Relaxed point defects in KAlSiTeSe3 (P1)

Each is one defect in a periodic cell, named by the atoms that it adds and removes. Nearby atoms may have rearranged, and its site needn't be the most stable one. Unless it was free, the lattice is the bulk crystal's, which may come from another functional.

One interstitial Al atom (Al8K7Se21Si7Te7, charge +2, atomic moments summing to 0.5 μB), relaxed in r2SCAN+rVV10:
50
Lattice="0.909 -4.7236 -10.0513 0.0448 10.699 -5.0567 11.572 -6.5777 -0.188" pbc="T T T"
K 6.761 0.057 -13.89
Al 4.273 3.329 -13.934
Se 11.601 -2.914 -13.435
Se 6.622 3.478 -13.408
Se 8.384 -2.276 -12.002
Se 3.473 4.309 -11.884
Si 10.615 -2.061 -11.552
Si 5.71 4.336 -11.517
Si 4.04 -2.022 -11.404
Te 9.852 -6.163 -11.183
Te 11.334 0.303 -11.148
Te 4.691 0.362 -11.027
Se 9.891 -9.542 -9.572
Se 11.241 -3.125 -9.608
Se 6.291 3.282 -9.55
Se 4.697 -3.049 -9.463
K 7.801 -4.093 -9.343
Al 10.601 -7.324 -8.988
Al 5.488 -0.859 -8.863
K 1.579 -4.092 -8.85
K 9.564 2.181 -8.842
K 2.998 2.5 -8.782
Al 0.486 5.632 -8.784
Se 7.826 -0.72 -8.344
Se 2.824 5.874 -8.301
Se 1.31 -0.562 -8.151
Se 11.248 -0.102 -6.878
Se 9.684 -6.562 -6.764
Se 4.673 0.005 -6.783
Si 6.93 0.226 -6.465
Si 11.984 -6.348 -6.418
Si 1.926 6.8 -6.408
Te 7.53 2.647 -6.109
Te 6.5 -3.96 -6.046
Te 0.768 2.709 -5.851
Al 9.38 -4.162 -5.776
Se 7.728 -0.756 -4.538
Se 2.717 5.822 -4.487
Se 1.109 -0.741 -4.307
K 4.488 -1.713 -3.885
Al 8.389 1.487 -3.948
Al 6.885 -5.269 -3.757
Al 1.725 1.49 -3.666
K 11.287 -1.406 -3.637
Se 9.275 -5.007 -3.287
Se 4.04 1.812 -3.262
Se 6.059 -4.139 -1.855
Se 0.868 2.458 -1.676
Si 8.278 -3.824 -1.455
Te 2.503 -1.485 -1

One interstitial Si atom (Al7K7Se21Si8Te7, charge +4), loosely relaxed in r2SCAN+rVV10:
50
Lattice="0.909 -4.7236 -10.0513 0.0448 10.699 -5.0567 11.572 -6.5777 -0.188" pbc="T T T"
Se 9.782 1.171 -14.68
Al 4.248 3.357 -14.02
Se 11.848 -3.068 -13.55
Se 6.47 3.606 -13.236
Se 8.805 -1.973 -11.965
Si 11.007 -2.248 -11.641
Si 4.193 -1.963 -11.474
Se 3.234 3.805 -11.517
Si 5.54 4.198 -11.285
Te 9.722 -6.095 -11.133
Te 12.137 0.137 -11.101
Te 5.019 0.365 -11.034
Si 2.955 5.897 -10.435
Se 11.439 -3.379 -9.686
Se 4.787 -3.078 -9.543
K 1.238 -4.008 -9.398
Se 6.329 3.378 -9.364
K 9.678 2.512 -9.05
Al 10.535 -7.351 -8.98
K 8.08 -3.999 -8.904
Al 5.669 -0.931 -8.852
Al 12.028 -1.365 -8.691
K 3.152 1.988 -8.6
Se 8.005 -0.687 -8.336
Se 1.295 -0.706 -8.227
Se 2.892 5.403 -8.117
Se 11.207 0.048 -7.017
Se 9.725 -6.513 -6.883
Se 4.859 -0.122 -6.738
Si 11.98 -6.297 -6.554
Si 7.099 0.285 -6.465
Si 1.82 6.939 -6.333
Te 7.723 2.717 -6.169
Te 0.967 2.726 -6.033
Te 5.3 -3.905 -5.918
Se 7.882 -0.621 -4.515
Se 2.558 5.872 -4.463
Se 1.248 -0.633 -4.425
Al 8.554 1.621 -3.976
K 5.838 4.771 -3.985
K 10.923 -1.762 -3.902
Al 1.923 1.614 -3.865
Al 6.673 -5.055 -3.651
Se 8.964 -4.588 -3.463
K 4.921 -1.22 -3.461
Se 4.234 1.921 -3.327
Se 1.048 2.606 -1.87
Se 5.857 -4.005 -1.723
Si 8.146 -3.737 -1.479
Te 2.498 -1.394 -1.042

One interstitial Si atom (Al7K7Se21Si8Te7, charge +3, atomic moments summing to 0.6 μB), relaxed in r2SCAN+rVV10:
50
Lattice="0.909 -4.7236 -10.0513 0.0448 10.699 -5.0567 11.572 -6.5777 -0.188" pbc="T T T"
Se 9.832 1.118 -14.623
Al 4.192 3.42 -13.971
Se 11.79 -3.077 -13.518
Se 6.442 3.591 -13.248
Se 8.666 -2.18 -11.962
Si 10.893 -2.271 -11.609
Se 3.245 4.11 -11.587
Si 4.167 -2.005 -11.463
Si 5.567 4.327 -11.304
Te 9.751 -6.155 -11.104
Te 11.783 0.14 -11.146
Te 4.911 0.35 -11.038
Si 2.95 6.358 -10.607
Se 11.431 -3.351 -9.648
Se 4.795 -3.092 -9.531
Se 6.293 3.385 -9.394
K 1.308 -4.02 -9.286
Al 10.571 -7.393 -8.953
K 9.678 2.474 -8.999
Al 5.626 -0.927 -8.867
K 8.11 -4.041 -8.84
Al 12.024 -1.234 -8.83
K 3.145 2.112 -8.642
Se 7.965 -0.687 -8.371
Se 1.337 -0.7 -8.236
Se 2.868 5.611 -8.221
Se 11.208 -0.001 -7
Se 9.761 -6.563 -6.855
Se 5.973 6.634 -6.782
Se 4.82 -0.134 -6.747
Si 12.017 -6.324 -6.549
Si 7.065 0.243 -6.478
Si 1.838 6.931 -6.394
Te 7.67 2.668 -6.143
Te 1.006 2.689 -6.004
Te 5.737 -3.856 -5.901
Se 7.87 -0.709 -4.552
Se 2.565 5.922 -4.479
Se 1.281 -0.703 -4.439
Al 8.515 1.528 -3.974
K 10.963 -1.76 -3.882
Al 1.927 1.548 -3.855
K 5.837 4.782 -3.943
Al 6.779 -5.067 -3.687
K 4.895 -1.286 -3.459
Se 9.087 -4.683 -3.37
Se 4.232 1.89 -3.31
Se 1.026 2.516 -1.857
Si 8.203 -3.811 -1.436
Te 2.466 -1.384 -1.039

Se in place of one K atom (Al7K6Se22Si7Te7, charge +1), loosely relaxed in r2SCAN+rVV10:
49
Lattice="0.909 -4.7236 -10.0513 0.0448 10.699 -5.0567 11.572 -6.5777 -0.188" pbc="T T T"
Se 9.935 0.853 -14.681
Al 4.012 3.549 -13.999
Se 11.671 -3.102 -13.632
Se 8.601 -2.209 -11.956
Se 3.222 4.623 -11.926
Si 10.861 -2.238 -11.733
Si 5.55 4.707 -11.552
Si 3.984 -2.094 -11.377
Te 11.627 0.211 -11.342
Te 10.081 -6.352 -11.081
Te 4.712 0.291 -11.032
Se 11.525 -3.172 -9.744
Se 6.172 3.574 -9.666
Se 4.63 -3.087 -9.366
K 8.197 -4.097 -9.032
Al 10.673 -7.723 -8.949
K 9.55 2.421 -8.925
Al 5.454 -0.879 -8.814
K 3.184 2.485 -8.797
Al 0.66 5.571 -8.825
Se 6.29 -6.99 -8.389
Se 7.788 -0.638 -8.337
Se 2.9 5.932 -8.164
Se 1.465 -1.044 -8.132
Se 2.274 -3.588 -7.46
Se 11.145 -0.1 -7.109
Se 9.833 -6.732 -6.937
Se 4.628 0.048 -6.772
Si 6.879 0.279 -6.44
Si 1.776 6.911 -6.4
Si 0.487 0.077 -6.303
Te 6.276 -3.672 -6.075
Te 7.498 2.685 -6.139
Te 1.132 2.492 -6.04
Se 7.606 -0.683 -4.479
Se 2.434 6.003 -4.397
Se 1.172 -0.847 -4.339
K 10.864 -1.863 -4.111
Al 8.398 1.527 -3.989
K 5.695 4.861 -3.967
Al 6.925 -4.965 -3.9
Al 1.866 1.407 -3.761
K 4.433 -1.686 -3.726
Se 9.246 -4.871 -3.379
Se 4.16 1.713 -3.125
Se 6.111 -4.056 -1.843
Se 0.88 2.365 -1.812
Si 8.366 -3.975 -1.46
Te 2.097 -1.334 -0.997

Se in place of one K atom (Al7K6Se22Si7Te7, charge -1), loosely relaxed in r2SCAN+rVV10:
49
Lattice="0.909 -4.7236 -10.0513 0.0448 10.699 -5.0567 11.572 -6.5777 -0.188" pbc="T T T"
Se 9.903 0.78 -14.773
K 6.754 0.118 -13.935
Al 4.088 3.353 -13.917
Se 11.56 -3 -13.439
Se 6.434 3.568 -13.441
Se 8.307 -2.674 -11.903
Se 3.293 4.118 -11.798
Si 10.531 -2.361 -11.543
Si 5.532 4.407 -11.511
Si 4.146 -2.074 -11.446
Te 10.735 0.156 -11.085
Te 4.774 0.334 -11.052
Te 10.021 -6.449 -10.901
Se 11.364 -3.205 -9.585
Se 4.881 -3.134 -9.561
Se 6.397 3.418 -9.62
Al 11.922 -0.96 -8.951
Al 5.58 -0.946 -8.93
Al 10.989 -7.971 -8.771
K 8.199 -4.259 -8.826
K 3.288 2.661 -8.66
K 9.881 2.729 -8.698
Se 7.912 -0.686 -8.416
Se 1.595 -0.169 -8.423
Se 2.657 6.085 -8.411
Se 0.93 -2.872 -7.242
Se 9.922 -6.721 -6.938
Se 4.745 -0.073 -6.858
Se 11.107 -0.034 -6.916
Si 6.982 0.172 -6.509
Si 0.554 0.365 -6.463
Si 1.788 6.904 -6.436
Te 6.041 -3.866 -6.089
Te 7.551 2.584 -6.097
Te 0.964 2.808 -5.975
Se 7.728 -0.865 -4.592
Se 2.58 5.844 -4.557
Se 1.342 -0.616 -4.529
Al 6.928 -5.028 -3.943
Al 8.348 1.352 -3.944
K 11.018 -1.693 -3.759
Al 1.865 1.608 -3.841
K 4.477 -1.615 -3.743
Se 9.225 -4.711 -3.417
Se 4.192 1.857 -3.329
Se 6.023 -4.16 -1.9
Se 1.005 2.381 -1.758
Si 8.276 -3.969 -1.449
Te 2.209 -1.388 -0.909

Se in place of one K atom (Al7K6Se22Si7Te7, charge -3), loosely relaxed in r2SCAN+rVV10:
49
Lattice="0.909 -4.7236 -10.0513 0.0448 10.699 -5.0567 11.572 -6.5777 -0.188" pbc="T T T"
Al 3.793 3.469 -13.822
Se 6.208 3.689 -13.469
Se 11.532 -3.112 -13.307
Se 8.359 -2.309 -11.858
Se 3.193 4.246 -11.638
Si 10.62 -2.127 -11.464
Si 4.233 -2.003 -11.488
Si 5.434 4.475 -11.468
Te 11.291 0.234 -11.054
Te 4.933 0.392 -11.088
Te 9.878 -6.463 -11.039
Se 10.96 -10.041 -9.654
Se 5.02 -3.021 -9.588
Se 6.282 3.454 -9.591
Se 11.257 -3.203 -9.535
Al 10.954 -7.729 -9.032
K 8.138 -4.243 -8.946
Al 11.988 -0.992 -8.89
Al 5.661 -0.84 -8.91
K 3.041 2.423 -8.864
K 9.642 2.467 -8.894
Se 1.789 -3.85 -8.82
Se 7.951 -0.604 -8.258
Se 2.739 5.766 -8.226
Se 1.599 -0.604 -8.127
Se 9.866 -6.766 -7.038
Se 11.141 -0.028 -6.898
Se 4.734 0.072 -6.873
Si 0.474 0.315 -6.394
Si 6.952 0.311 -6.409
Si 1.858 6.977 -6.395
Te 6.095 -3.825 -6.072
Te 7.649 2.696 -6.013
Te 1.002 2.761 -6.017
Se 7.523 -0.726 -4.438
Se 1.145 -0.583 -4.371
Se 2.452 5.911 -4.372
K 5.79 4.984 -4.063
Al 6.884 -5.003 -3.865
K 10.824 -1.769 -3.935
Al 8.33 1.454 -3.806
Al 1.885 1.642 -3.842
K 4.189 -1.796 -3.667
Se 9.168 -4.888 -3.289
Se 4.23 1.797 -3.343
Se 5.899 -4.099 -1.927
Se 1.089 2.595 -1.836
Si 8.234 -4.237 -1.193
Te 1.681 -1.138 -0.593

Se in place of one K atom (Al7K6Se22Si7Te7, charge -2, atomic moments summing to 0.6 μB), relaxed in r2SCAN+rVV10:
49
Lattice="0.909 -4.7236 -10.0513 0.0448 10.699 -5.0567 11.572 -6.5777 -0.188" pbc="T T T"
Se 9.813 1.058 -14.557
Al 4.022 3.377 -13.819
Se 6.41 3.583 -13.363
Se 11.517 -3.177 -13.346
Se 8.384 -2.275 -11.866
Se 3.301 4.134 -11.67
Si 10.655 -2.126 -11.523
Si 4.201 -2.016 -11.427
Si 5.524 4.399 -11.419
Te 11.405 0.236 -11.199
Te 9.939 -6.247 -11.077
Te 4.91 0.379 -11.074
Se 11.281 -3.149 -9.561
Se 4.927 -2.998 -9.493
Se 6.339 3.429 -9.488
Se 1.646 -4.339 -9.032
Al 10.652 -7.512 -8.884
K 8.088 -4.111 -8.936
Al 5.651 -0.832 -8.897
K 3.014 2.335 -8.9
K 9.628 2.379 -8.944
Al 0.521 5.63 -8.8
Se 2.846 5.718 -8.31
Se 7.944 -0.626 -8.243
Se 1.389 -0.758 -8.12
Se 11.263 0.037 -6.992
Se 9.778 -6.501 -6.883
Se 4.703 0.048 -6.856
Si 12.031 -6.266 -6.522
Si 1.988 6.954 -6.473
Si 6.923 0.274 -6.401
Te 6.118 -3.874 -6.022
Te 7.641 2.644 -6.018
Te 1.132 2.722 -6.03
Se 2.564 5.87 -4.458
Se 7.505 -0.767 -4.435
Se 1.109 -0.602 -4.32
K 10.936 -1.714 -4.027
K 5.74 4.826 -3.985
Al 6.938 -5.031 -3.85
K 4.202 -1.8 -3.768
Al 8.306 1.412 -3.8
Al 1.897 1.616 -3.797
Se 9.238 -4.789 -3.257
Se 4.226 1.744 -3.251
Se 6.024 -4.083 -1.842
Se 1.059 2.606 -1.823
Si 8.262 -3.88 -1.381
Te 2.039 -1.106 -0.598

Te in place of one K atom (Al7K6Se21Si7Te8, charge +1), relaxed in r2SCAN+rVV10:
49
Lattice="0.909 -4.7236 -10.0513 0.0448 10.699 -5.0567 11.572 -6.5777 -0.188" pbc="T T T"
Se 9.934 0.9 -14.663
Al 4.068 3.469 -13.996
Se 11.659 -3.09 -13.577
Se 8.538 -2.281 -11.955
Se 3.262 4.491 -11.913
Si 10.793 -2.228 -11.693
Si 5.579 4.624 -11.532
Si 3.999 -2.077 -11.407
Te 11.483 0.231 -11.281
Te 10.012 -6.323 -11.102
Te 4.723 0.304 -11.041
Se 11.477 -3.165 -9.709
Se 6.21 3.519 -9.631
Se 4.7 -3.075 -9.403
Al 10.629 -7.652 -8.96
K 8.205 -4.102 -8.991
K 9.552 2.422 -8.947
Al 5.497 -0.849 -8.834
K 3.159 2.51 -8.823
Al 0.593 5.593 -8.809
Se 6.342 -7.05 -8.371
Se 7.823 -0.645 -8.346
Se 1.427 -0.892 -8.186
Se 2.859 5.94 -8.213
Te 2.319 -3.542 -7.552
Se 11.144 -0.071 -7.058
Se 9.817 -6.662 -6.935
Se 4.652 0.056 -6.795
Si 12.042 -6.423 -6.491
Si 6.906 0.27 -6.45
Si 1.791 6.895 -6.404
Te 6.271 -3.732 -6.07
Te 7.534 2.669 -6.13
Te 1.14 2.553 -6.023
Se 7.613 -0.718 -4.499
Se 1.16 -0.81 -4.36
Se 2.468 5.941 -4.426
K 10.876 -1.838 -4.072
Al 8.398 1.488 -3.975
K 5.727 4.824 -3.967
Al 6.932 -5.002 -3.888
K 4.423 -1.704 -3.77
Al 1.859 1.432 -3.762
Se 9.25 -4.864 -3.362
Se 4.161 1.716 -3.15
Se 6.089 -4.087 -1.846
Se 0.89 2.368 -1.79
Si 8.342 -3.965 -1.457
Te 2.167 -1.362 -0.983

Te in place of one K atom (Al7K6Se21Si7Te8, charge +3), loosely relaxed in r2SCAN+rVV10:
49
Lattice="0.909 -4.7236 -10.0513 0.0448 10.699 -5.0567 11.572 -6.5777 -0.188" pbc="T T T"
Se 10.189 0.954 -14.646
K 6.654 0.094 -13.88
Al 4.138 3.291 -13.847
Se 11.751 -2.739 -13.659
Se 6.432 3.613 -13.383
Se 8.602 -2.172 -11.983
Se 3.23 4.499 -11.955
Si 10.825 -1.965 -11.645
Si 5.563 4.679 -11.551
Te 11.7 0.388 -11.403
Si 3.954 -2.171 -11.214
Te 10.086 -6.291 -11.13
Te 4.564 0.221 -10.918
Se 11.556 -3.026 -9.775
Se 6.073 3.558 -9.628
Se 4.502 -3.17 -9.191
K 9.367 2.326 -9.188
Al 10.813 -7.492 -8.943
Te 1.649 -4.447 -8.915
K 8.349 -4.062 -8.9
Al 0.718 5.735 -8.905
Al 5.297 -0.879 -8.646
K 3.101 2.467 -8.604
Se 7.665 -0.648 -8.348
Se 1.515 -0.719 -8.067
Se 2.926 6.066 -8.068
Se 11.094 -0.058 -7.152
Se 9.816 -6.601 -6.956
Se 4.619 0.103 -6.599
Si 12.031 -6.405 -6.417
Si 6.891 0.355 -6.441
Si 1.671 6.798 -6.31
Te 7.475 2.797 -6.244
Te 6.282 -3.703 -6.023
Te 1.131 2.555 -5.783
Se 7.73 -0.515 -4.482
Se 1.066 -0.881 -4.265
Se 2.354 5.864 -4.336
K 10.718 -1.884 -4.18
Al 8.379 1.75 -4.083
Al 6.937 -5.018 -3.852
K 4.569 -1.646 -3.69
Al 1.781 1.293 -3.593
Se 9.291 -4.911 -3.411
Se 4.074 1.653 -2.97
Se 6.225 -4.115 -1.744
Si 8.495 -3.954 -1.501
Se 0.807 2.132 -1.484
Te 2.286 -1.414 -0.876

Te in place of one K atom (Al7K6Se21Si7Te8, charge -1), loosely relaxed in r2SCAN+rVV10:
49
Lattice="0.909 -4.7236 -10.0513 0.0448 10.699 -5.0567 11.572 -6.5777 -0.188" pbc="T T T"
K 6.793 0.099 -13.909
Al 4.116 3.232 -13.871
Se 11.638 -3.027 -13.585
Se 6.465 3.53 -13.424
Se 8.505 -2.269 -11.978
Si 10.775 -2.126 -11.694
Se 3.37 3.715 -11.664
Si 5.553 4.259 -11.452
Si 4.063 -2.171 -11.388
Te 11.543 0.313 -11.372
Te 9.647 -6.176 -11.173
Te 4.723 0.222 -11.03
Se 11.403 -3.112 -9.717
Se 9.96 -9.567 -9.602
Se 6.449 3.318 -9.556
Se 4.797 -3.195 -9.442
Al 10.577 -7.324 -9.017
K 8.134 -4.056 -8.858
Al 5.524 -0.969 -8.868
K 9.717 2.487 -8.939
Al 0.563 5.654 -8.898
K 3.281 2.539 -8.589
Se 7.854 -0.671 -8.359
Se 1.261 -0.119 -8.445
Se 2.847 5.96 -8.317
Te 2.284 -3.574 -7.634
Se 11.191 -0.049 -7.069
Se 9.713 -6.487 -6.927
Se 6.078 6.457 -6.927
Se 4.677 -0.065 -6.816
Si 11.952 -6.095 -6.647
Si 6.916 0.235 -6.475
Si 1.856 6.827 -6.426
Te 7.565 2.637 -6.125
Te 6.037 -3.988 -6.036
Te 1.006 2.848 -5.926
Se 1.148 -0.619 -4.574
Se 7.618 -0.759 -4.532
Se 2.579 5.741 -4.527
Al 8.394 1.447 -3.957
Al 6.968 -5.113 -3.908
K 4.288 -1.761 -3.869
K 10.976 -1.686 -3.794
Al 1.812 1.552 -3.798
Se 9.259 -4.74 -3.346
Se 4.143 1.709 -3.23
Se 0.93 2.29 -1.709
Si 8.255 -3.892 -1.462
Te 2.247 -1.472 -0.847

Te in place of one K atom (Al7K6Se21Si7Te8, charge -3), loosely relaxed in r2SCAN+rVV10:
49
Lattice="0.909 -4.7236 -10.0513 0.0448 10.699 -5.0567 11.572 -6.5777 -0.188" pbc="T T T"
Se 9.939 1.011 -14.676
K 6.724 0.201 -13.996
Al 3.959 3.379 -13.876
Se 11.506 -2.969 -13.425
Se 8.328 -2.361 -11.876
Se 3.29 3.874 -11.616
Si 10.583 -2.102 -11.525
Si 4.29 -2.039 -11.501
Si 5.478 4.346 -11.437
Te 9.929 -6.248 -11.07
Te 4.913 0.371 -11.084
Te 11.144 0.274 -11.047
Se 5.21 -3.06 -9.688
Se 11.288 -3.192 -9.623
Se 6.385 3.414 -9.526
Al 5.745 -0.884 -8.968
Al 10.671 -7.545 -8.885
K 8.194 -4.116 -8.815
K 3.04 2.237 -8.775
K 9.685 2.476 -8.756
Al 0.505 5.581 -8.775
Te 1.97 -3.943 -8.495
Se 6.318 -7.044 -8.367
Se 2.837 5.578 -8.412
Se 8.01 -0.598 -8.256
Se 1.386 -0.84 -8.058
Se 11.33 0.036 -6.975
Se 9.718 -6.542 -6.904
Se 4.726 -0.114 -6.901
Si 2.111 6.996 -6.572
Si 11.978 -6.198 -6.544
Si 6.924 0.221 -6.415
Te 5.972 -3.89 -6.043
Te 7.513 2.63 -6.02
Te 1.032 2.825 -6.004
Se 7.556 -0.796 -4.453
Se 2.636 5.853 -4.517
Se 1.079 -0.537 -4.333
Al 6.92 -5.021 -3.914
K 11.059 -1.552 -3.944
Al 8.299 1.414 -3.827
Al 1.865 1.673 -3.828
K 4.105 -1.846 -3.712
Se 9.229 -4.719 -3.351
Se 4.221 1.787 -3.392
Se 6.024 -4.115 -1.873
Se 1.116 2.58 -1.778
Si 8.268 -3.878 -1.437
Te 1.891 -1 -0.469

Te in place of one K atom (Al7K6Se21Si7Te8, charge +2, atomic moments summing to 0.6 μB), loosely relaxed in r2SCAN+rVV10:
49
Lattice="0.909 -4.7236 -10.0513 0.0448 10.699 -5.0567 11.572 -6.5777 -0.188" pbc="T T T"
Se 10.061 1.053 -14.586
Se 11.685 -2.856 -13.616
Al 4.056 3.326 -13.636
Se 6.409 3.499 -13.279
Se 8.583 -2.069 -11.975
Si 10.836 -1.906 -11.649
Se 3.313 4.368 -11.647
Si 5.584 4.489 -11.383
Te 11.711 0.414 -11.339
Te 10.16 -6.248 -11.119
Si 4.093 -2.213 -11.14
Te 4.637 0.222 -10.941
Se 11.446 -2.977 -9.723
Se 6.246 3.452 -9.453
Se 4.707 -3.128 -9.168
K 9.435 2.318 -9.185
K 8.113 -4.104 -9.104
Al 10.852 -7.44 -8.901
Al 0.619 5.789 -8.865
K 3.055 2.491 -8.768
Al 5.464 -0.895 -8.711
Se 7.81 -0.657 -8.277
Se 2.876 6.001 -8.083
Se 1.548 -0.709 -8.027
Se 11.132 0.092 -7.072
Se 9.856 -6.505 -6.933
Se 4.683 0.149 -6.707
Si 6.934 0.353 -6.416
Si 1.745 6.864 -6.305
Si 0.505 0.251 -6.231
Te 7.61 2.76 -6.172
Te 6.343 -3.847 -5.994
Te 1.208 2.633 -5.822
Se 7.599 -0.572 -4.418
K 10.653 -1.843 -4.277
Se 2.334 5.907 -4.306
Se 1.064 -0.779 -4.239
Al 8.376 1.644 -3.973
K 5.631 4.753 -3.954
K 4.388 -1.751 -3.893
Al 6.982 -5.063 -3.781
Al 1.848 1.383 -3.629
Se 9.323 -4.886 -3.3
Se 4.13 1.608 -2.961
Se 6.187 -4.033 -1.761
Si 8.442 -3.874 -1.459
Se 0.89 2.239 -1.533
Te 2.423 -1.4 -0.776
Te 11.542 -6.554 -0.197

Te in place of one K atom (Al7K6Se21Si7Te8, charge -2, atomic moments summing to 0.6 μB), loosely relaxed in r2SCAN+rVV10:
49
Lattice="0.909 -4.7236 -10.0513 0.0448 10.699 -5.0567 11.572 -6.5777 -0.188" pbc="T T T"
Se 9.977 1.037 -14.647
K 6.738 0.181 -14.006
Al 3.939 3.298 -13.783
Se 11.537 -3.031 -13.471
Se 6.314 3.632 -13.356
Se 8.394 -2.298 -11.916
Si 10.659 -2.11 -11.581
Si 4.264 -2.007 -11.558
Se 3.235 3.809 -11.545
Si 5.421 4.355 -11.382
Te 11.38 0.255 -11.21
Te 9.89 -6.223 -11.07
Te 4.9 0.375 -11.078
Se 11.331 -3.171 -9.655
Se 5.171 -3.086 -9.75
Se 6.344 3.427 -9.484
Al 5.7 -0.9 -8.968
K 9.622 2.363 -8.95
Al 10.646 -7.486 -8.889
K 8.182 -4.105 -8.789
Al 0.547 5.601 -8.84
K 3.123 2.328 -8.661
Te 2.443 -3.854 -8.414
Se 7.974 -0.66 -8.275
Se 2.855 5.739 -8.318
Se 1.35 -0.642 -8.075
Se 11.229 -0.032 -7.043
Se 9.68 -6.539 -6.889
Se 4.715 -0.124 -6.899
Si 11.92 -6.175 -6.509
Si 1.947 6.927 -6.471
Si 6.922 0.217 -6.436
Te 7.548 2.625 -6.083
Te 5.919 -3.89 -6.006
Te 0.962 2.827 -5.996
Se 7.538 -0.766 -4.455
Se 2.57 5.792 -4.49
Se 1.049 -0.545 -4.337
Al 6.916 -5.01 -3.888
K 10.955 -1.625 -3.937
Al 8.315 1.444 -3.876
Al 1.83 1.667 -3.834
K 4.157 -1.75 -3.628
Se 4.195 1.83 -3.448
Se 9.236 -4.739 -3.341
Se 6.056 -4.103 -1.829
Se 1.095 2.541 -1.763
Si 8.302 -3.879 -1.429
Te 1.95 -1.215 -0.531

Te in place of one Al atom (Al6K7Se21Si7Te8, charge +1), relaxed in r2SCAN+rVV10:
49
Lattice="0.909 -4.7236 -10.0513 0.0448 10.699 -5.0567 11.572 -6.5777 -0.188" pbc="T T T"
Se 9.974 1.098 -14.644
Al 4.14 3.305 -13.884
Se 11.647 -3.033 -13.314
Se 6.47 3.528 -13.349
Se 8.421 -2.228 -11.868
Se 3.302 4.255 -11.847
Si 4.144 -2.317 -11.518
Si 10.672 -2.067 -11.483
Si 5.54 4.482 -11.493
Te 9.998 -6.205 -11.172
Te 11.363 0.313 -11.14
Te 4.768 0.089 -10.911
Se 4.915 -3.603 -9.818
Se 11.308 -3.103 -9.541
Se 6.238 3.506 -9.535
K 9.578 2.511 -9.065
Al 10.729 -7.426 -9
K 8.189 -4.193 -8.975
K 2.987 2.514 -8.967
K 1.563 -4.128 -8.873
Al 0.501 5.666 -8.77
Te 5.239 -1.2 -8.463
Se 1.487 -0.626 -8.263
Se 2.813 5.865 -8.195
Se 7.76 -0.617 -8.132
Se 9.84 -6.528 -6.974
Se 11.137 -0.041 -6.933
Se 4.713 0.66 -6.525
Si 0.505 0.281 -6.395
Si 6.965 0.521 -6.251
Si 1.816 6.744 -6.339
Te 6.174 -3.804 -6.103
Te 1.109 2.687 -6.037
Te 7.894 2.802 -6.04
Se 1.185 -0.746 -4.462
Se 7.603 -0.622 -4.387
Se 2.518 5.791 -4.353
K 10.886 -1.79 -4.048
Al 6.913 -4.987 -3.863
Al 1.878 1.471 -3.892
K 5.849 4.84 -3.944
K 4.417 -1.693 -3.816
Al 8.432 1.548 -3.801
Se 9.239 -4.771 -3.38
Se 4.21 1.764 -3.397
Se 6.088 -4.039 -1.835
Se 0.998 2.302 -1.825
Si 8.344 -3.849 -1.48
Te 2.369 -1.551 -0.979

Te in place of one Si atom (Al7K7Se21Si6Te8, charge +2), loosely relaxed in r2SCAN+rVV10:
49
Lattice="0.909 -4.7236 -10.0513 0.0448 10.699 -5.0567 11.572 -6.5777 -0.188" pbc="T T T"
Se 9.915 1.029 -14.737
K 6.657 0.132 -13.952
Al 4.197 3.329 -13.895
Se 6.525 3.537 -13.371
Se 11.674 -3.059 -13.14
Se 3.345 4.273 -11.865
Se 8.404 -2.196 -11.754
Si 4.124 -2.117 -11.467
Si 5.584 4.459 -11.51
Si 10.666 -2.041 -11.342
Te 9.73 -6.273 -11.227
Te 4.715 0.313 -11.113
Te 11.352 0.337 -11.096
Se 6.249 3.42 -9.565
Se 4.825 -3.111 -9.507
Se 11.23 -3.064 -9.388
Al 10.833 -7.469 -9.078
K 9.548 2.509 -9.052
K 8.061 -4.182 -8.969
Al 5.456 -0.894 -8.978
K 2.944 2.556 -9.026
Al 12.02 -0.857 -8.869
K 1.644 -4.147 -8.786
Se 7.836 -0.615 -8.474
Se 1.547 -0.685 -8.247
Se 2.768 5.899 -8.187
Se 9.869 -6.57 -7.107
Se 4.5 0.071 -6.947
Se 11.151 0.09 -6.858
Se 6.046 6.487 -6.943
Si 0.516 0.269 -6.396
Te 6.96 0.358 -6.325
Si 1.84 6.859 -6.331
Te 6.185 -3.824 -6.09
Te 1.182 2.648 -6.014
Te 7.993 2.915 -5.819
Se 1.125 -0.754 -4.44
Se 2.541 5.843 -4.401
K 11.045 -1.811 -3.96
Se 7.756 -0.767 -4.049
Al 6.895 -5.069 -3.937
K 4.313 -1.839 -3.866
Al 1.874 1.443 -3.815
Al 8.478 1.51 -3.592
Se 9.226 -4.803 -3.429
Se 4.197 1.681 -3.265
Se 0.98 2.34 -1.782
Si 8.225 -3.962 -1.579
Te 2.481 -1.453 -0.966
